Relaxed structures from a DFT study of these cases:
- the reaction Cr(hfac)* + Hhfac(g) → Cr(hfac)2* + H* (on O) at a top Cr atom (originally bonded to 5 O) on bare Cr2O3(01-12)
- a top Cr atom (originally bonded to 5 O) carrying 1 hfac (the surface has 1 H on its O atoms) on bare Cr2O3(01-12)
- a top Cr atom (originally bonded to 5 O) carrying 2 hfac (the surface has 2 H on its O atoms) on bare Cr2O3(01-12)

They can include metastable forms and reference structures, such as a clean host or a free molecule. Learned potentials proposed many of the starting structures, and made any amorphous part.

A slab (C10Cr60F12H4O94), relaxed in r2SCAN+rVV10 with the first 40 atoms held:
180
Lattice="11.2224 0 0 0.7753 11.764 0 0 0 30" pbc="T T F"
O 6.699 0.381 6.001
O 8.781 2.297 6
O 2.366 2.734 6.001
O 4.447 4.649 6.001
O 9.254 5.087 6.001
O 11.336 7.002 6
O 4.92 7.439 6.001
O 7.002 9.354 6
O 11.809 9.793 6
O 2.668 11.708 6
Cr 8.528 0.431 6.454
Cr 0.94 1.505 6.454
Cr 4.194 2.784 6.455
Cr 7.828 3.858 6.454
Cr 11.083 5.137 6.454
Cr 3.494 6.21 6.454
Cr 6.749 7.489 6.454
Cr 10.383 8.564 6.454
Cr 2.415 9.842 6.454
Cr 6.048 10.916 6.454
O 10.481 0.625 7.013
O 4.371 0.895 7.015
O 6.147 2.977 7.014
O 11.26 3.249 7.014
O 1.813 5.33 7.013
O 6.926 5.601 7.015
O 8.702 7.683 7.013
O 2.592 7.954 7.014
O 4.368 10.035 7.013
O 9.481 10.307 7.014
Cr 6.224 1.165 7.738
Cr 9.699 2.325 7.737
Cr 1.89 3.519 7.738
Cr 5.364 4.678 7.737
Cr 8.779 5.871 7.738
Cr 1.031 7.031 7.737
Cr 4.445 8.223 7.737
Cr 7.92 9.383 7.737
Cr 11.334 10.577 7.737
Cr 3.585 11.736 7.737
O 8.144 1.102 8.206
O 1.713 1.549 8.206
O 3.81 3.456 8.205
O 8.6 3.902 8.206
O 10.7 5.805 8.205
O 4.264 6.256 8.21
O 6.367 8.16 8.208
O 11.155 8.61 8.205
O 2.033 10.514 8.206
O 6.821 10.959 8.207
O 5.559 1.512 9.572
O 10.354 1.956 9.569
O 1.227 3.866 9.574
O 6.015 4.314 9.576
O 8.114 6.219 9.575
O 1.692 6.656 9.559
O 3.79 8.573 9.584
O 8.575 9.014 9.575
O 10.667 10.924 9.575
O 4.24 11.375 9.577
Cr 8.822 0.727 10.001
Cr 1.028 1.915 10.004
Cr 4.484 3.08 9.999
Cr 7.915 4.268 9.999
Cr 11.382 5.436 10.005
Cr 3.574 6.621 10.008
Cr 7.044 7.785 10.006
Cr 10.474 8.967 10.003
Cr 2.711 10.139 9.998
Cr 6.138 11.32 10.003
O 1.127 0.085 10.694
O 2.899 2.17 10.692
O 8.015 2.439 10.687
O 9.789 4.52 10.688
O 3.678 4.793 10.695
O 5.457 6.873 10.7
O 10.558 7.136 10.662
O 1.125 9.232 10.684
O 6.245 9.495 10.702
O 8.015 11.575 10.694
Cr 2.995 0.351 11.39
Cr 6.433 1.525 11.374
Cr 9.894 2.694 11.37
Cr 2.086 3.884 11.388
Cr 5.546 5.048 11.381
Cr 8.993 6.23 11.384
Cr 1.191 7.402 11.386
Cr 4.664 8.574 11.399
Cr 8.128 9.745 11.383
Cr 11.537 10.931 11.376
O 4.901 0.295 11.805
O 9.69 0.738 11.804
O 0.562 2.647 11.806
O 5.35 3.089 11.799
O 7.448 5 11.806
O 1.017 5.451 11.823
O 3.113 7.373 11.828
O 7.914 7.796 11.814
O 10.028 9.682 11.828
O 3.587 10.153 11.802
O 0.514 7.746 13.104
O 2.323 0.698 13.209
O 7.103 1.16 13.178
O 9.209 3.059 13.166
O 2.766 3.471 13.174
O 4.838 5.416 13.181
O 9.666 5.858 13.188
O 5.321 8.199 13.22
O 7.439 10.106 13.18
O 1.002 10.563 13.175
Cr 9.012 1.095 13.632
Cr 1.223 2.283 13.65
Cr 4.663 3.416 13.614
Cr 8.119 4.622 13.614
Cr 3.687 6.994 13.643
Cr 7.244 8.146 13.643
Cr 10.756 9.256 13.639
Cr 2.923 10.52 13.591
Cr 6.346 11.693 13.62
Cr 0.436 5.9 13.683
O 10.867 1.373 14.349
O 4.759 1.608 14.324
O 6.545 3.69 14.314
O 2.268 5.956 14.301
O 7.288 6.321 14.343
O 4.779 10.772 14.306
O 9.875 11.03 14.335
O 0.437 4.007 14.389
O 9.13 8.406 14.38
O 3.044 8.754 14.455
Cr 9.98 3.115 14.919
Cr 2.38 4.167 14.937
Cr 5.669 5.337 14.894
Cr 9.187 6.507 14.908
Cr 8.228 10.139 14.922
Cr 11.729 11.275 14.884
Cr 3.146 0.733 15.019
Cr 6.699 1.815 14.958
Cr 4.965 8.978 14.968
O 8.549 1.866 15.366
O 2.11 2.259 15.375
O 4.243 4.177 15.38
O 8.985 4.655 15.382
O 6.81 8.917 15.4
O 11.662 9.401 15.441
O 2.38 11.165 15.408
O 7.251 11.699 15.384
O 11.019 6.585 15.474
O 4.676 6.962 15.455
H 11.317 7.515 15.506
H 3.982 6.811 16.119
Cr 2.208 9.338 16.129
O 3.986 0.571 16.793
O 4.197 9.48 16.819
O 2.173 7.476 16.857
F 6.088 2.205 17.011
F 2.098 4.881 17.09
C 4.902 0.161 17.509
C 1.333 7.074 17.702
O 1.418 9.963 17.846
C 4.936 9.612 17.873
C 5.938 1.214 17.962
F 11.333 5.036 17.969
C 1.329 5.563 17.988
F 7.136 0.711 18.21
F 5.121 7.272 18.226
C 5.751 10.669 18.17
C 11.704 7.859 18.477
C 0.622 9.245 18.51
F 10.099 10.799 18.687
C 4.862 8.436 18.846
H 6.443 10.569 18.994
F 5.502 1.841 19.056
H 10.998 7.381 19.138
F 1.87 5.324 19.188
F 3.617 8.346 19.352
C 10.937 10.059 19.438
F 5.712 8.549 19.87
F 10.187 9.292 20.242
F 11.649 10.89 20.2

A slab (C10Cr60F12H4O94), relaxed in r2SCAN+rVV10 with the first 40 atoms held:
180
Lattice="11.2224 0 0 0.7753 11.764 0 0 0 30" pbc="T T F"
O 6.699 0.381 6.001
O 8.781 2.297 6
O 2.366 2.734 6.001
O 4.447 4.649 6.001
O 9.254 5.087 6.001
O 11.336 7.002 6
O 4.92 7.439 6.001
O 7.002 9.354 6
O 11.809 9.793 6
O 2.668 11.708 6
Cr 8.528 0.431 6.454
Cr 0.94 1.505 6.454
Cr 4.194 2.784 6.455
Cr 7.828 3.858 6.454
Cr 11.083 5.137 6.454
Cr 3.494 6.21 6.454
Cr 6.749 7.489 6.454
Cr 10.383 8.564 6.454
Cr 2.415 9.842 6.454
Cr 6.048 10.916 6.454
O 10.481 0.625 7.013
O 4.371 0.895 7.015
O 6.147 2.977 7.014
O 11.26 3.249 7.014
O 1.813 5.33 7.013
O 6.926 5.601 7.015
O 8.702 7.683 7.013
O 2.592 7.954 7.014
O 4.368 10.035 7.013
O 9.481 10.307 7.014
Cr 6.224 1.165 7.738
Cr 9.699 2.325 7.737
Cr 1.89 3.519 7.738
Cr 5.364 4.678 7.737
Cr 8.779 5.871 7.738
Cr 1.031 7.031 7.737
Cr 4.445 8.223 7.737
Cr 7.92 9.383 7.737
Cr 11.334 10.577 7.737
Cr 3.585 11.736 7.737
O 8.144 1.102 8.206
O 1.712 1.549 8.206
O 3.81 3.457 8.205
O 8.599 3.902 8.206
O 10.7 5.805 8.205
O 4.264 6.256 8.211
O 6.366 8.16 8.208
O 11.155 8.61 8.205
O 2.032 10.514 8.206
O 6.82 10.959 8.207
O 5.559 1.512 9.572
O 10.354 1.956 9.569
O 1.226 3.866 9.574
O 6.015 4.314 9.577
O 8.114 6.218 9.575
O 1.691 6.656 9.559
O 3.789 8.573 9.584
O 8.575 9.014 9.575
O 10.666 10.923 9.575
O 4.24 11.375 9.578
Cr 8.822 0.727 10.001
Cr 1.028 1.915 10.004
Cr 4.483 3.081 9.999
Cr 7.915 4.268 10
Cr 11.382 5.435 10.005
Cr 3.574 6.622 10.008
Cr 7.044 7.785 10.005
Cr 10.474 8.967 10.003
Cr 2.711 10.14 9.998
Cr 6.138 11.32 10.003
O 1.127 0.086 10.695
O 2.9 2.17 10.693
O 8.014 2.439 10.688
O 9.79 4.52 10.688
O 3.677 4.793 10.695
O 5.457 6.873 10.7
O 10.557 7.136 10.662
O 1.125 9.233 10.684
O 6.244 9.495 10.703
O 8.015 11.575 10.694
Cr 2.994 0.351 11.389
Cr 6.432 1.525 11.373
Cr 9.894 2.694 11.371
Cr 2.086 3.884 11.388
Cr 5.545 5.048 11.381
Cr 8.992 6.23 11.384
Cr 1.191 7.402 11.386
Cr 4.663 8.574 11.399
Cr 8.127 9.745 11.383
Cr 11.536 10.931 11.376
O 4.901 0.296 11.805
O 9.69 0.738 11.805
O 0.562 2.648 11.806
O 5.35 3.09 11.799
O 7.448 5 11.806
O 1.017 5.451 11.823
O 3.112 7.373 11.828
O 7.915 7.796 11.814
O 10.027 9.682 11.827
O 3.587 10.153 11.803
O 0.513 7.746 13.104
O 2.322 0.699 13.211
O 7.103 1.16 13.179
O 9.208 3.059 13.166
O 2.766 3.471 13.175
O 4.837 5.416 13.182
O 9.666 5.857 13.189
O 5.32 8.198 13.22
O 7.438 10.106 13.18
O 1.002 10.562 13.175
Cr 9.011 1.095 13.631
Cr 4.663 3.416 13.614
Cr 8.119 4.623 13.614
Cr 3.686 6.994 13.642
Cr 7.243 8.146 13.642
Cr 10.755 9.256 13.639
Cr 2.922 10.52 13.59
Cr 6.345 11.693 13.619
Cr 1.223 2.283 13.65
Cr 0.436 5.9 13.683
O 10.867 1.373 14.349
O 4.759 1.608 14.324
O 6.545 3.69 14.314
O 2.268 5.956 14.301
O 7.288 6.321 14.342
O 4.779 10.772 14.306
O 9.874 11.03 14.335
O 0.437 4.006 14.389
O 9.13 8.406 14.38
O 3.044 8.755 14.454
Cr 9.98 3.115 14.919
Cr 2.379 4.167 14.937
Cr 5.669 5.336 14.893
Cr 9.187 6.507 14.909
Cr 8.228 10.138 14.922
Cr 11.729 11.275 14.883
Cr 3.147 0.732 15.02
Cr 6.7 1.814 14.958
Cr 4.965 8.978 14.967
O 8.549 1.867 15.366
O 2.112 2.258 15.375
O 4.242 4.179 15.379
O 8.986 4.655 15.382
O 6.809 8.917 15.4
O 11.662 9.402 15.442
O 2.379 11.165 15.408
O 7.251 11.698 15.383
O 11.019 6.584 15.475
O 4.676 6.962 15.454
H 11.317 7.514 15.507
H 3.984 6.812 16.12
Cr 2.207 9.338 16.129
O 3.994 0.569 16.793
O 4.194 9.479 16.818
O 2.172 7.478 16.859
F 6.097 2.198 17.017
F 2.083 4.884 17.082
C 4.91 0.153 17.505
C 1.333 7.077 17.706
O 1.422 9.965 17.847
C 4.932 9.609 17.873
C 5.955 1.197 17.959
F 11.327 5.044 17.978
C 1.325 5.566 17.988
F 7.154 0.688 18.188
F 5.05 7.264 18.236
C 5.753 10.66 18.167
C 11.71 7.864 18.486
C 0.633 9.249 18.519
F 10.129 10.822 18.733
C 4.844 8.439 18.853
H 6.446 10.559 18.991
F 5.534 1.814 19.065
F 1.875 5.321 19.183
H 11.008 7.386 19.152
F 3.608 8.393 19.388
C 10.967 10.064 19.466
F 5.72 8.531 19.857
F 11.698 10.878 20.229
F 10.218 9.297 20.27

A slab (C10Cr60F12H4O94), relaxed in r2SCAN+rVV10 with the first 40 atoms held:
180
Lattice="11.2224 0 0 0.7753 11.764 0 0 0 30" pbc="T T F"
O 6.699 0.381 6.001
O 8.781 2.297 6
O 2.366 2.734 6.001
O 4.447 4.649 6.001
O 9.254 5.087 6.001
O 11.336 7.002 6
O 4.92 7.439 6.001
O 7.002 9.354 6
O 11.809 9.793 6
O 2.668 11.708 6
Cr 8.528 0.431 6.454
Cr 0.94 1.505 6.454
Cr 4.194 2.784 6.455
Cr 7.828 3.858 6.454
Cr 11.083 5.137 6.454
Cr 3.494 6.21 6.454
Cr 6.749 7.489 6.454
Cr 10.383 8.564 6.454
Cr 2.415 9.842 6.454
Cr 6.048 10.916 6.454
O 10.481 0.625 7.013
O 4.371 0.895 7.015
O 6.147 2.977 7.014
O 11.26 3.249 7.014
O 1.813 5.33 7.013
O 6.926 5.601 7.015
O 8.702 7.683 7.013
O 2.592 7.954 7.014
O 4.368 10.035 7.013
O 9.481 10.307 7.014
Cr 6.224 1.165 7.738
Cr 9.699 2.325 7.737
Cr 1.89 3.519 7.738
Cr 5.364 4.678 7.737
Cr 8.779 5.871 7.738
Cr 1.031 7.031 7.737
Cr 4.445 8.223 7.737
Cr 7.92 9.383 7.737
Cr 11.334 10.577 7.737
Cr 3.585 11.736 7.737
O 8.145 1.102 8.206
O 1.713 1.55 8.206
O 3.811 3.455 8.208
O 8.598 3.901 8.206
O 10.7 5.805 8.204
O 4.264 6.255 8.21
O 6.366 8.161 8.207
O 11.155 8.61 8.204
O 2.033 10.515 8.205
O 6.82 10.961 8.207
O 5.558 1.514 9.575
O 10.355 1.956 9.569
O 1.229 3.863 9.577
O 6.009 4.316 9.583
O 8.111 6.216 9.572
O 1.69 6.653 9.556
O 3.783 8.57 9.575
O 8.576 9.015 9.572
O 10.668 10.922 9.575
O 4.24 11.375 9.576
Cr 8.825 0.725 9.999
Cr 1.03 1.912 10.004
Cr 4.48 3.081 10.001
Cr 7.913 4.266 10
Cr 11.381 5.434 10.003
Cr 3.571 6.623 10.013
Cr 7.043 7.785 10.003
Cr 10.475 8.965 10.003
Cr 2.712 10.137 9.998
Cr 6.136 11.319 10.003
O 1.129 0.084 10.694
O 2.902 2.168 10.697
O 8.015 2.437 10.687
O 9.787 4.517 10.687
O 3.677 4.79 10.702
O 5.458 6.869 10.697
O 10.557 7.133 10.66
O 1.125 9.23 10.682
O 6.245 9.496 10.698
O 8.015 11.577 10.69
Cr 2.997 0.345 11.39
Cr 6.434 1.517 11.374
Cr 9.893 2.691 11.37
Cr 2.086 3.881 11.392
Cr 5.541 5.054 11.389
Cr 8.99 6.23 11.379
Cr 1.202 7.402 11.383
Cr 4.657 8.571 11.394
Cr 8.127 9.747 11.379
Cr 11.54 10.927 11.377
O 4.903 0.294 11.812
O 9.692 0.735 11.804
O 0.564 2.639 11.808
O 5.354 3.09 11.814
O 7.444 4.996 11.805
O 1.016 5.447 11.816
O 3.115 7.367 11.828
O 7.917 7.799 11.805
O 10.029 9.683 11.825
O 3.588 10.152 11.8
O 0.512 7.748 13.095
O 2.328 0.692 13.212
O 7.106 1.153 13.176
O 9.201 3.051 13.167
O 2.771 3.47 13.189
O 4.838 5.386 13.215
O 9.656 5.852 13.181
O 5.333 8.207 13.183
O 7.441 10.118 13.178
O 1.01 10.559 13.174
Cr 9.017 1.084 13.628
Cr 1.228 2.261 13.642
Cr 4.689 3.414 13.594
Cr 8.108 4.61 13.614
Cr 7.242 8.166 13.626
Cr 10.761 9.259 13.638
Cr 2.936 10.504 13.597
Cr 6.336 11.687 13.634
Cr 0.427 5.909 13.661
Cr 3.701 6.995 13.7
O 10.869 1.37 14.348
O 4.761 1.626 14.345
O 0.413 4.003 14.348
O 2.248 5.943 14.289
O 7.296 6.331 14.296
O 4.78 10.769 14.329
O 9.883 11.028 14.337
O 6.528 3.696 14.353
O 9.136 8.406 14.367
O 3.045 8.745 14.453
Cr 6.72 1.809 14.949
Cr 9.967 3.106 14.92
Cr 2.265 4.173 14.92
Cr 5.707 5.488 14.906
Cr 9.189 6.512 14.9
Cr 8.232 10.135 14.922
Cr 11.741 11.265 14.887
Cr 3.142 0.707 15.023
Cr 4.978 8.895 14.971
O 8.559 1.857 15.371
O 2.101 2.263 15.387
O 8.978 4.655 15.378
O 4.735 6.987 15.376
O 6.835 8.903 15.396
O 11.665 9.399 15.44
O 2.389 11.156 15.41
O 7.258 11.699 15.388
O 4.195 4.185 15.462
O 11.011 6.578 15.46
H 11.324 7.502 15.504
H 4.352 3.512 16.138
Cr 2.214 9.31 16.132
O 4.008 0.632 16.808
O 2.085 7.468 16.837
O 4.192 9.485 16.815
F 6.115 2.214 17.025
F 1.899 4.869 17.046
C 4.924 0.165 17.498
C 1.281 7.1 17.721
C 4.961 9.601 17.839
O 1.452 9.977 17.844
C 5.97 1.198 17.973
F 11.205 5.118 18.044
C 1.224 5.588 17.994
C 5.785 10.661 18.12
F 7.17 0.701 18.197
F 5.345 7.284 18.186
C 11.715 7.909 18.546
C 0.67 9.288 18.556
C 4.948 8.403 18.796
F 10.199 10.895 18.798
H 6.509 10.546 18.914
F 5.546 1.821 19.073
F 1.824 5.305 19.156
H 11.032 7.453 19.246
F 3.693 8.204 19.243
C 11.054 10.137 19.515
F 5.734 8.589 19.865
F 11.823 10.957 20.233
F 10.322 9.402 20.364

A slab (C10Cr60F12H4O94), relaxed in r2SCAN+rVV10 with the first 40 atoms held:
180
Lattice="11.2224 0 0 0.7753 11.764 0 0 0 30" pbc="T T F"
O 6.699 0.381 6.001
O 8.781 2.297 6
O 2.366 2.734 6.001
O 4.447 4.649 6.001
O 9.254 5.087 6.001
O 11.336 7.002 6
O 4.92 7.439 6.001
O 7.002 9.354 6
O 11.809 9.793 6
O 2.668 11.708 6
Cr 8.528 0.431 6.454
Cr 0.94 1.505 6.454
Cr 4.194 2.784 6.455
Cr 7.828 3.858 6.454
Cr 11.083 5.137 6.454
Cr 3.494 6.21 6.454
Cr 6.749 7.489 6.454
Cr 10.383 8.564 6.454
Cr 2.415 9.842 6.454
Cr 6.048 10.916 6.454
O 10.481 0.625 7.013
O 4.371 0.895 7.015
O 6.147 2.977 7.014
O 11.26 3.249 7.014
O 1.813 5.33 7.013
O 6.926 5.601 7.015
O 8.702 7.683 7.013
O 2.592 7.954 7.014
O 4.368 10.035 7.013
O 9.481 10.307 7.014
Cr 6.224 1.165 7.738
Cr 9.699 2.325 7.737
Cr 1.89 3.519 7.738
Cr 5.364 4.678 7.737
Cr 8.779 5.871 7.738
Cr 1.031 7.031 7.737
Cr 4.445 8.223 7.737
Cr 7.92 9.383 7.737
Cr 11.334 10.577 7.737
Cr 3.585 11.736 7.737
O 8.144 1.102 8.206
O 1.712 1.549 8.206
O 3.81 3.457 8.205
O 8.599 3.902 8.206
O 10.7 5.805 8.205
O 4.264 6.257 8.21
O 6.366 8.16 8.208
O 11.155 8.61 8.205
O 2.033 10.514 8.206
O 6.821 10.96 8.206
O 5.559 1.512 9.572
O 10.353 1.956 9.569
O 1.226 3.865 9.574
O 6.014 4.314 9.576
O 8.114 6.218 9.575
O 1.69 6.655 9.559
O 3.789 8.572 9.583
O 8.575 9.013 9.574
O 10.666 10.923 9.575
O 4.24 11.374 9.577
Cr 8.822 0.726 10.001
Cr 1.028 1.914 10.004
Cr 4.483 3.08 9.999
Cr 7.915 4.267 10
Cr 11.381 5.434 10.006
Cr 3.573 6.621 10.008
Cr 7.044 7.784 10.005
Cr 10.474 8.966 10.003
Cr 2.711 10.139 9.999
Cr 6.137 11.32 10.003
O 1.127 0.085 10.694
O 2.899 2.169 10.692
O 8.014 2.439 10.687
O 9.788 4.519 10.688
O 3.678 4.792 10.695
O 5.456 6.872 10.699
O 10.557 7.135 10.662
O 1.124 9.231 10.683
O 6.244 9.494 10.702
O 8.015 11.574 10.693
Cr 2.994 0.35 11.389
Cr 6.432 1.524 11.374
Cr 9.894 2.693 11.371
Cr 2.086 3.884 11.388
Cr 5.546 5.047 11.382
Cr 8.992 6.229 11.384
Cr 1.19 7.401 11.386
Cr 4.662 8.573 11.399
Cr 8.126 9.744 11.383
Cr 11.536 10.93 11.376
O 4.901 0.295 11.805
O 9.69 0.737 11.804
O 0.562 2.647 11.806
O 5.349 3.088 11.799
O 7.448 4.998 11.806
O 1.017 5.45 11.823
O 3.112 7.371 11.828
O 7.914 7.794 11.814
O 10.027 9.681 11.827
O 3.586 10.152 11.803
O 0.513 7.745 13.103
O 2.323 0.698 13.21
O 7.103 1.16 13.179
O 9.208 3.059 13.167
O 2.766 3.47 13.175
O 4.837 5.416 13.182
O 9.666 5.857 13.189
O 5.32 8.197 13.22
O 7.438 10.106 13.18
O 1.002 10.562 13.174
Cr 9.012 1.094 13.631
Cr 4.663 3.416 13.614
Cr 8.119 4.622 13.614
Cr 3.687 6.993 13.642
Cr 7.243 8.146 13.643
Cr 10.756 9.256 13.639
Cr 2.923 10.519 13.59
Cr 6.345 11.693 13.619
Cr 1.223 2.283 13.65
Cr 0.436 5.899 13.683
O 10.868 1.372 14.349
O 4.76 1.608 14.324
O 6.545 3.689 14.315
O 2.268 5.956 14.301
O 7.288 6.321 14.342
O 4.779 10.771 14.305
O 9.875 11.03 14.335
O 0.437 4.006 14.389
O 9.13 8.404 14.38
O 3.045 8.754 14.454
Cr 9.98 3.114 14.92
Cr 2.379 4.166 14.937
Cr 5.67 5.335 14.893
Cr 9.187 6.506 14.909
Cr 8.229 10.138 14.922
Cr 11.729 11.274 14.884
Cr 3.147 0.732 15.019
Cr 6.7 1.813 14.958
Cr 4.965 8.977 14.968
O 8.549 1.866 15.366
O 2.111 2.258 15.375
O 4.242 4.177 15.379
O 8.986 4.654 15.383
O 6.81 8.917 15.4
O 11.662 9.4 15.441
O 2.38 11.165 15.408
O 7.251 11.697 15.384
O 11.02 6.585 15.474
O 4.677 6.961 15.455
H 11.317 7.515 15.506
H 3.985 6.811 16.12
Cr 2.207 9.337 16.128
O 3.992 0.57 16.793
O 4.195 9.479 16.818
O 2.173 7.477 16.859
F 6.094 2.2 17.017
F 2.088 4.883 17.083
C 4.906 0.157 17.508
C 1.331 7.075 17.703
O 1.419 9.963 17.845
C 4.931 9.611 17.874
C 5.947 1.204 17.962
F 11.326 5.04 17.967
C 1.323 5.564 17.985
F 7.145 0.696 18.2
F 5.067 7.267 18.235
C 5.75 10.664 18.17
C 11.704 7.861 18.478
C 0.625 9.246 18.512
F 10.113 10.813 18.702
C 4.847 8.439 18.853
H 6.441 10.564 18.995
F 5.52 1.825 19.064
H 10.997 7.383 19.14
F 1.867 5.32 19.183
F 3.608 8.382 19.379
C 10.946 10.061 19.447
F 5.716 8.537 19.862
F 10.191 9.294 20.245
F 11.666 10.881 20.214
